Relaxed structures from a DFT study of the reaction SiCl4(g) → SiCl3* + Cl* (dissociative adsorption; SiCl3 goes to the C atom and Cl to the Si atom) at an atom of a step's edge and the lower terrace's nearest (bare Si and bare C) on otherwise H-covered 4H-SiC(000-1) with bilayer steps

They can include metastable forms and reference structures, such as a clean host or a free molecule. Learned potentials proposed many of the starting structures, and made any amorphous part.

A slab (C80Cl4H70Si81), relaxed in r2SCAN+rVV10 with the first 96 atoms held:
235
Lattice="12.2996 0 0 0 21.3035 0 0 0 25" pbc="T T F"
H 0 0 6
H 3.075 0 6
H 6.15 0 6
H 9.225 0 6
H 1.537 2.663 6
H 4.612 2.663 6
H 7.687 2.663 6
H 10.762 2.663 6
H 0 5.326 6
H 3.075 5.326 6
H 6.15 5.326 6
H 9.225 5.326 6
H 1.537 7.989 6
H 4.612 7.989 6
H 7.687 7.989 6
H 10.762 7.989 6
H 0 10.652 6
H 3.075 10.652 6
H 6.15 10.652 6
H 9.225 10.652 6
H 1.537 13.315 6
H 4.612 13.315 6
H 7.687 13.315 6
H 10.762 13.315 6
H 0 15.978 6
H 3.075 15.978 6
H 6.15 15.978 6
H 9.225 15.978 6
H 1.537 18.641 6
H 4.612 18.641 6
H 7.687 18.641 6
H 10.762 18.641 6
Si 0 0 7.49
Si 3.075 0 7.49
Si 6.15 0 7.49
Si 9.225 0 7.49
Si 1.537 2.663 7.49
Si 4.612 2.663 7.49
Si 7.687 2.663 7.49
Si 10.762 2.663 7.49
Si 0 5.326 7.49
Si 3.075 5.326 7.49
Si 6.15 5.326 7.49
Si 9.225 5.326 7.49
Si 1.537 7.989 7.49
Si 4.612 7.989 7.49
Si 7.687 7.989 7.49
Si 10.762 7.989 7.49
Si 0 10.652 7.49
Si 3.075 10.652 7.49
Si 6.15 10.652 7.49
Si 9.225 10.652 7.49
Si 1.537 13.315 7.49
Si 4.612 13.315 7.49
Si 7.687 13.315 7.49
Si 10.762 13.315 7.49
Si 0 15.978 7.49
Si 3.075 15.978 7.49
Si 6.15 15.978 7.49
Si 9.225 15.978 7.49
Si 1.537 18.641 7.49
Si 4.612 18.641 7.49
Si 7.687 18.641 7.49
Si 10.762 18.641 7.49
C 0 1.775 8.117
C 3.075 1.775 8.117
C 6.15 1.775 8.117
C 9.225 1.775 8.117
C 1.537 4.438 8.117
C 4.612 4.438 8.117
C 7.687 4.438 8.117
C 10.762 4.438 8.117
C 0 7.101 8.117
C 3.075 7.101 8.117
C 6.15 7.101 8.117
C 9.225 7.101 8.117
C 1.537 9.764 8.117
C 4.612 9.764 8.117
C 7.687 9.764 8.117
C 10.762 9.764 8.117
C 0 12.427 8.117
C 3.075 12.427 8.117
C 6.15 12.427 8.117
C 9.225 12.427 8.117
C 1.537 15.09 8.117
C 4.612 15.09 8.117
C 7.687 15.09 8.117
C 10.762 15.09 8.117
C 0 17.753 8.117
C 3.075 17.753 8.117
C 6.15 17.753 8.117
C 9.225 17.753 8.117
C 1.537 20.416 8.117
C 4.612 20.416 8.117
C 7.687 20.416 8.117
C 10.762 20.416 8.117
Si 0.002 1.782 10.002
Si 3.079 1.792 10.003
Si 6.146 1.791 10.002
Si 9.223 1.782 10.003
Si 1.544 4.443 10
Si 7.681 4.442 10
Si 10.764 4.438 9.998
Si 4.615 4.503 10.041
Si 0.01 7.093 9.997
Si 3.123 7.068 10.028
Si 6.104 7.059 10.018
Si 9.222 7.091 9.994
Si 1.535 9.752 9.996
Si 4.58 9.759 9.98
Si 7.707 9.762 9.978
Si 10.767 9.755 9.995
Si 3.065 12.422 9.995
Si 6.146 12.421 9.993
Si 9.229 12.423 9.996
Si 12.298 12.42 9.997
Si 1.534 15.089 10.007
Si 4.61 15.088 10.007
Si 7.686 15.088 10.007
Si 10.762 15.089 10.007
Si -0.001 17.749 10.015
Si 3.074 17.749 10.014
Si 6.149 17.749 10.014
Si 9.223 17.748 10.014
Si 1.538 20.428 9.986
Si 4.612 20.428 9.986
Si 7.686 20.427 9.986
Si 10.762 20.425 9.986
C 1.54 0.892 10.59
C 4.613 0.891 10.59
C 7.685 0.891 10.59
C 10.762 0.89 10.591
C 0.001 3.555 10.59
C 3.078 3.562 10.59
C 6.15 3.559 10.594
C 9.225 3.557 10.591
C 1.542 6.218 10.583
C 4.622 6.241 10.617
C 7.685 6.225 10.582
C 10.764 6.216 10.581
C 3.068 8.873 10.632
C 6.15 8.896 10.592
C 9.225 8.871 10.629
C 12.297 8.871 10.631
C 1.533 11.529 10.63
C 4.606 11.53 10.629
C 7.687 11.529 10.629
C 10.76 11.529 10.63
C 3.072 14.191 10.63
C 6.148 14.188 10.629
C 9.223 14.19 10.63
C 12.297 14.191 10.629
C 0 19.537 10.569
C 3.075 19.536 10.568
C 6.149 19.536 10.569
C 9.224 19.536 10.568
C 1.536 16.863 10.665
C 4.611 16.862 10.665
C 7.685 16.861 10.665
C 10.76 16.863 10.665
H 1.537 0.89 11.691
H 4.615 0.891 11.691
H 7.684 0.887 11.692
H 10.763 0.885 11.692
H 0.002 3.554 11.69
H 3.065 3.563 11.69
H 6.159 3.56 11.695
H 9.225 3.558 11.693
H 1.544 6.187 11.682
H 7.677 6.197 11.683
H 10.766 6.192 11.681
H 0 19.586 11.663
H 3.075 19.587 11.663
H 6.149 19.586 11.663
H 9.224 19.586 11.662
Si 6.117 9.054 12.379
Si 3.042 8.824 12.5
Si 9.238 8.835 12.498
Si 12.295 8.856 12.507
Si 1.525 11.502 12.516
Si 4.596 11.52 12.506
Si 7.682 11.514 12.506
Si 10.761 11.502 12.517
Si 3.07 14.165 12.515
Si 6.145 14.164 12.514
Si 9.218 14.161 12.515
Si 12.295 14.163 12.515
Si 1.534 16.832 12.564
Si 4.609 16.832 12.564
Si 7.683 16.831 12.564
Si 10.757 16.83 12.564
H 3.028 7.442 13.046
H 9.244 7.441 13.032
H 12.291 7.458 13.039
C 1.528 9.729 13.121
C 4.593 9.688 13.134
C 7.667 9.667 13.126
C 10.752 9.724 13.122
C 3.065 12.38 13.123
C 6.142 12.372 13.118
C 9.217 12.371 13.123
C 12.292 12.387 13.118
C 1.533 15.035 13.117
C 4.608 15.034 13.117
C 7.681 15.032 13.117
C 10.755 15.032 13.118
C 3.072 17.585 13.316
C 6.147 17.584 13.317
C 9.22 17.584 13.317
C 12.295 17.582 13.317
H 3.073 18.676 13.301
H 6.147 18.675 13.301
H 9.218 18.674 13.301
H 12.293 18.673 13.302
Cl 4.551 4.826 14.016
Cl 3.075 1.876 14.241
Cl 1.267 4.642 14.242
H 1.527 9.725 14.221
H 4.648 9.721 14.228
H 7.622 9.7 14.221
H 10.756 9.723 14.221
H 3.067 12.39 14.223
H 6.143 12.39 14.218
H 9.217 12.383 14.223
H 12.294 12.395 14.219
H 1.533 15.027 14.218
H 4.609 15.026 14.218
H 7.682 15.025 14.218
H 10.757 15.025 14.218
H 3.072 17.287 14.373
H 6.147 17.286 14.374
H 9.221 17.285 14.374
H 12.296 17.283 14.374
Si 3.016 3.816 14.836
Cl 3.124 3.881 16.86

A slab (C80Cl4H70Si81), relaxed in r2SCAN+rVV10 with the first 96 atoms held:
235
Lattice="12.2996 0 0 0 21.3035 0 0 0 25" pbc="T T F"
H 0 0 6
H 3.075 0 6
H 6.15 0 6
H 9.225 0 6
H 1.537 2.663 6
H 4.612 2.663 6
H 7.687 2.663 6
H 10.762 2.663 6
H 0 5.326 6
H 3.075 5.326 6
H 6.15 5.326 6
H 9.225 5.326 6
H 1.537 7.989 6
H 4.612 7.989 6
H 7.687 7.989 6
H 10.762 7.989 6
H 0 10.652 6
H 3.075 10.652 6
H 6.15 10.652 6
H 9.225 10.652 6
H 1.537 13.315 6
H 4.612 13.315 6
H 7.687 13.315 6
H 10.762 13.315 6
H 0 15.978 6
H 3.075 15.978 6
H 6.15 15.978 6
H 9.225 15.978 6
H 1.537 18.641 6
H 4.612 18.641 6
H 7.687 18.641 6
H 10.762 18.641 6
Si 0 0 7.49
Si 3.075 0 7.49
Si 6.15 0 7.49
Si 9.225 0 7.49
Si 1.537 2.663 7.49
Si 4.612 2.663 7.49
Si 7.687 2.663 7.49
Si 10.762 2.663 7.49
Si 0 5.326 7.49
Si 3.075 5.326 7.49
Si 6.15 5.326 7.49
Si 9.225 5.326 7.49
Si 1.537 7.989 7.49
Si 4.612 7.989 7.49
Si 7.687 7.989 7.49
Si 10.762 7.989 7.49
Si 0 10.652 7.49
Si 3.075 10.652 7.49
Si 6.15 10.652 7.49
Si 9.225 10.652 7.49
Si 1.537 13.315 7.49
Si 4.612 13.315 7.49
Si 7.687 13.315 7.49
Si 10.762 13.315 7.49
Si 0 15.978 7.49
Si 3.075 15.978 7.49
Si 6.15 15.978 7.49
Si 9.225 15.978 7.49
Si 1.537 18.641 7.49
Si 4.612 18.641 7.49
Si 7.687 18.641 7.49
Si 10.762 18.641 7.49
C 0 1.775 8.117
C 3.075 1.775 8.117
C 6.15 1.775 8.117
C 9.225 1.775 8.117
C 1.537 4.438 8.117
C 4.612 4.438 8.117
C 7.687 4.438 8.117
C 10.762 4.438 8.117
C 0 7.101 8.117
C 3.075 7.101 8.117
C 6.15 7.101 8.117
C 9.225 7.101 8.117
C 1.537 9.764 8.117
C 4.612 9.764 8.117
C 7.687 9.764 8.117
C 10.762 9.764 8.117
C 0 12.427 8.117
C 3.075 12.427 8.117
C 6.15 12.427 8.117
C 9.225 12.427 8.117
C 1.537 15.09 8.117
C 4.612 15.09 8.117
C 7.687 15.09 8.117
C 10.762 15.09 8.117
C 0 17.753 8.117
C 3.075 17.753 8.117
C 6.15 17.753 8.117
C 9.225 17.753 8.117
C 1.537 20.416 8.117
C 4.612 20.416 8.117
C 7.687 20.416 8.117
C 10.762 20.416 8.117
Si 0.002 1.782 10.002
Si 3.079 1.792 10.003
Si 6.146 1.791 10.002
Si 9.223 1.782 10.003
Si 1.544 4.443 10
Si 7.681 4.442 10
Si 10.764 4.438 9.998
Si 4.615 4.503 10.041
Si 0.01 7.093 9.997
Si 3.122 7.069 10.028
Si 6.104 7.06 10.018
Si 9.222 7.091 9.994
Si 1.535 9.752 9.996
Si 4.58 9.759 9.98
Si 7.708 9.762 9.978
Si 10.767 9.755 9.995
Si 3.065 12.422 9.995
Si 6.146 12.421 9.993
Si 9.229 12.423 9.996
Si 12.298 12.42 9.997
Si 1.534 15.089 10.007
Si 4.61 15.088 10.007
Si 7.686 15.088 10.007
Si 10.762 15.089 10.007
Si -0.001 17.749 10.015
Si 3.074 17.749 10.014
Si 6.149 17.749 10.014
Si 9.223 17.748 10.014
Si 1.538 20.428 9.986
Si 4.612 20.428 9.986
Si 7.686 20.427 9.986
Si 10.762 20.425 9.986
C 1.54 0.892 10.59
C 4.613 0.891 10.59
C 7.685 0.891 10.59
C 10.762 0.89 10.591
C 0.001 3.555 10.59
C 3.078 3.562 10.59
C 6.15 3.559 10.595
C 9.224 3.557 10.591
C 1.542 6.218 10.583
C 4.623 6.241 10.617
C 7.685 6.225 10.582
C 10.764 6.216 10.581
C 3.067 8.873 10.632
C 6.15 8.896 10.592
C 9.225 8.871 10.629
C 12.297 8.871 10.631
C 1.533 11.529 10.63
C 4.606 11.53 10.628
C 7.687 11.529 10.629
C 10.76 11.529 10.63
C 3.072 14.191 10.63
C 6.148 14.188 10.629
C 9.223 14.19 10.63
C 12.297 14.191 10.629
C 0 19.537 10.569
C 3.075 19.536 10.569
C 6.149 19.536 10.568
C 9.224 19.536 10.568
C 1.536 16.863 10.665
C 4.611 16.862 10.665
C 7.685 16.861 10.665
C 10.76 16.863 10.665
H 1.538 0.89 11.691
H 4.614 0.891 11.691
H 7.684 0.887 11.692
H 10.763 0.885 11.692
H 0.002 3.555 11.691
H 3.064 3.562 11.69
H 6.159 3.559 11.696
H 9.225 3.558 11.693
H 1.544 6.187 11.683
H 7.677 6.198 11.683
H 10.766 6.192 11.681
H 0 19.586 11.663
H 3.075 19.587 11.663
H 6.149 19.586 11.662
H 9.224 19.586 11.662
Si 6.117 9.052 12.379
Si 3.041 8.824 12.5
Si 9.238 8.835 12.498
Si 12.295 8.856 12.507
Si 1.525 11.502 12.516
Si 4.596 11.52 12.506
Si 7.682 11.513 12.506
Si 10.761 11.501 12.517
Si 3.07 14.165 12.515
Si 6.145 14.164 12.514
Si 9.218 14.161 12.515
Si 12.295 14.163 12.515
Si 1.534 16.832 12.564
Si 4.609 16.832 12.564
Si 7.683 16.831 12.564
Si 10.757 16.83 12.564
H 3.027 7.441 13.045
H 9.245 7.44 13.032
H 12.291 7.458 13.039
C 1.528 9.728 13.121
C 4.593 9.688 13.134
C 7.667 9.665 13.126
C 10.752 9.723 13.122
C 3.065 12.379 13.122
C 6.142 12.372 13.118
C 9.217 12.37 13.123
C 12.292 12.387 13.118
C 1.533 15.035 13.117
C 4.609 15.033 13.117
C 7.681 15.032 13.117
C 10.755 15.032 13.118
C 3.072 17.585 13.316
C 6.147 17.584 13.317
C 9.22 17.583 13.317
C 12.295 17.582 13.317
H 3.073 18.675 13.301
H 6.147 18.674 13.301
H 9.218 18.674 13.301
H 12.293 18.672 13.302
Cl 4.552 4.843 13.984
H 1.528 9.725 14.22
H 4.648 9.72 14.228
H 7.622 9.698 14.221
H 10.756 9.722 14.221
H 3.068 12.389 14.222
H 6.142 12.389 14.218
H 9.217 12.383 14.223
H 12.294 12.395 14.219
H 1.533 15.027 14.218
H 4.609 15.026 14.218
H 7.682 15.025 14.218
H 10.757 15.025 14.218
Cl 3.107 1.881 14.266
Cl 1.272 4.628 14.252
H 3.072 17.286 14.373
H 6.147 17.285 14.373
H 9.221 17.285 14.374
H 12.296 17.283 14.374
Si 3.038 3.829 14.836
Cl 3.17 3.923 16.858

A slab (C80Cl4H70Si81), relaxed in r2SCAN+rVV10 with the first 96 atoms held:
235
Lattice="12.2996 0 0 0 21.3035 0 0 0 25" pbc="T T F"
H 0 0 6
H 3.075 0 6
H 6.15 0 6
H 9.225 0 6
H 1.537 2.663 6
H 4.612 2.663 6
H 7.687 2.663 6
H 10.762 2.663 6
H 0 5.326 6
H 3.075 5.326 6
H 6.15 5.326 6
H 9.225 5.326 6
H 1.537 7.989 6
H 4.612 7.989 6
H 7.687 7.989 6
H 10.762 7.989 6
H 0 10.652 6
H 3.075 10.652 6
H 6.15 10.652 6
H 9.225 10.652 6
H 1.537 13.315 6
H 4.612 13.315 6
H 7.687 13.315 6
H 10.762 13.315 6
H 0 15.978 6
H 3.075 15.978 6
H 6.15 15.978 6
H 9.225 15.978 6
H 1.537 18.641 6
H 4.612 18.641 6
H 7.687 18.641 6
H 10.762 18.641 6
Si 0 0 7.49
Si 3.075 0 7.49
Si 6.15 0 7.49
Si 9.225 0 7.49
Si 1.537 2.663 7.49
Si 4.612 2.663 7.49
Si 7.687 2.663 7.49
Si 10.762 2.663 7.49
Si 0 5.326 7.49
Si 3.075 5.326 7.49
Si 6.15 5.326 7.49
Si 9.225 5.326 7.49
Si 1.537 7.989 7.49
Si 4.612 7.989 7.49
Si 7.687 7.989 7.49
Si 10.762 7.989 7.49
Si 0 10.652 7.49
Si 3.075 10.652 7.49
Si 6.15 10.652 7.49
Si 9.225 10.652 7.49
Si 1.537 13.315 7.49
Si 4.612 13.315 7.49
Si 7.687 13.315 7.49
Si 10.762 13.315 7.49
Si 0 15.978 7.49
Si 3.075 15.978 7.49
Si 6.15 15.978 7.49
Si 9.225 15.978 7.49
Si 1.537 18.641 7.49
Si 4.612 18.641 7.49
Si 7.687 18.641 7.49
Si 10.762 18.641 7.49
C 0 1.775 8.117
C 3.075 1.775 8.117
C 6.15 1.775 8.117
C 9.225 1.775 8.117
C 1.537 4.438 8.117
C 4.612 4.438 8.117
C 7.687 4.438 8.117
C 10.762 4.438 8.117
C 0 7.101 8.117
C 3.075 7.101 8.117
C 6.15 7.101 8.117
C 9.225 7.101 8.117
C 1.537 9.764 8.117
C 4.612 9.764 8.117
C 7.687 9.764 8.117
C 10.762 9.764 8.117
C 0 12.427 8.117
C 3.075 12.427 8.117
C 6.15 12.427 8.117
C 9.225 12.427 8.117
C 1.537 15.09 8.117
C 4.612 15.09 8.117
C 7.687 15.09 8.117
C 10.762 15.09 8.117
C 0 17.753 8.117
C 3.075 17.753 8.117
C 6.15 17.753 8.117
C 9.225 17.753 8.117
C 1.537 20.416 8.117
C 4.612 20.416 8.117
C 7.687 20.416 8.117
C 10.762 20.416 8.117
Si 0 1.779 10.002
Si 3.075 1.779 10.001
Si 6.15 1.78 10.003
Si 9.224 1.78 10.002
Si 1.538 4.442 9.998
Si 4.615 4.441 10.019
Si 7.686 4.444 10.001
Si 10.762 4.441 9.998
Si 0 7.103 10
Si 3.07 7.11 10.014
Si 6.158 7.113 10.012
Si 9.227 7.104 9.998
Si 1.535 9.762 10
Si 4.606 9.764 9.993
Si 7.693 9.766 9.993
Si 10.762 9.76 9.999
Si 3.073 12.422 9.999
Si 6.149 12.42 9.999
Si 9.225 12.421 9.999
Si 12.298 12.422 9.999
Si 1.536 15.088 10.008
Si 4.612 15.087 10.008
Si 7.686 15.087 10.008
Si 10.761 15.088 10.008
Si -0.001 17.746 10.015
Si 3.075 17.746 10.015
Si 6.149 17.746 10.015
Si 9.224 17.746 10.015
Si 1.537 20.422 9.986
Si 4.612 20.422 9.986
Si 7.687 20.422 9.986
Si 10.762 20.422 9.986
C 4.618 6.23 10.472
C 1.538 0.889 10.59
C 4.613 0.889 10.591
C 7.687 0.889 10.591
C 10.762 0.889 10.591
C 0 3.555 10.591
C 3.072 3.553 10.595
C 6.154 3.553 10.597
C 9.225 3.556 10.592
C 1.535 6.216 10.588
C 7.692 6.221 10.583
C 10.763 6.216 10.582
C -0.001 8.873 10.632
C 3.072 8.88 10.633
C 6.152 8.892 10.608
C 9.224 8.874 10.63
C 1.535 11.533 10.631
C 4.61 11.532 10.631
C 7.688 11.532 10.632
C 10.761 11.532 10.631
C -0.001 14.193 10.629
C 3.074 14.193 10.629
C 6.149 14.191 10.629
C 9.224 14.192 10.629
C 0 19.536 10.568
C 3.075 19.536 10.568
C 6.15 19.536 10.568
C 9.224 19.536 10.568
C 1.537 16.865 10.664
C 4.612 16.864 10.664
C 7.686 16.864 10.664
C 10.761 16.865 10.664
H 1.538 0.884 11.692
H 4.612 0.886 11.692
H 7.687 0.885 11.692
H 10.762 0.884 11.692
H 3.058 3.543 11.695
H 0 3.559 11.692
H 6.162 3.552 11.698
H 9.225 3.557 11.693
H 1.53 6.196 11.687
H 7.687 6.213 11.683
H 10.762 6.2 11.681
H 0 19.583 11.662
H 3.075 19.583 11.662
H 6.15 19.583 11.662
H 9.225 19.583 11.662
Si 3.065 8.853 12.512
Si 6.131 8.866 12.474
Si 9.228 8.854 12.509
Si 12.296 8.864 12.513
Si 1.534 11.511 12.521
Si 4.609 11.508 12.518
Si 7.681 11.5 12.52
Si 10.76 11.51 12.521
Si 3.073 14.167 12.517
Si 6.148 14.164 12.517
Si 9.221 14.164 12.517
Si 12.297 14.168 12.517
Si 1.536 16.838 12.565
Si 4.611 16.836 12.565
Si 7.685 16.835 12.565
Si 10.76 16.836 12.565
H 3.06 7.45 13.021
H 9.248 7.451 13.025
H 12.295 7.462 13.036
C 1.533 9.731 13.122
C 4.602 9.718 13.124
C 7.678 9.701 13.123
C 10.758 9.731 13.121
C 3.072 12.39 13.118
C 6.146 12.384 13.119
C 9.219 12.385 13.119
C 12.296 12.393 13.118
C 1.536 15.044 13.115
C 4.611 15.042 13.116
C 7.684 15.041 13.116
C 10.758 15.041 13.116
C 3.074 17.593 13.314
C 6.148 17.593 13.315
C 9.222 17.592 13.315
C 12.297 17.593 13.315
H 3.076 18.684 13.302
H 6.149 18.683 13.302
H 9.221 18.683 13.302
H 12.296 18.683 13.302
Cl 4.417 4.767 13.934
H 1.532 9.732 14.221
H 4.617 9.722 14.222
H 7.669 9.703 14.222
H 10.758 9.732 14.22
H 3.073 12.399 14.219
H 6.145 12.396 14.219
H 9.221 12.395 14.22
H 12.296 12.402 14.218
H 1.536 15.033 14.216
H 4.611 15.031 14.216
H 7.685 15.031 14.217
H 10.76 15.031 14.216
Cl 7.703 4.969 14.259
H 3.074 17.293 14.371
H 6.149 17.293 14.371
H 9.223 17.292 14.371
H 12.298 17.292 14.371
Si 5.927 5.226 15.19
Cl 5.749 7.144 15.817
Cl 5.852 4.004 16.806
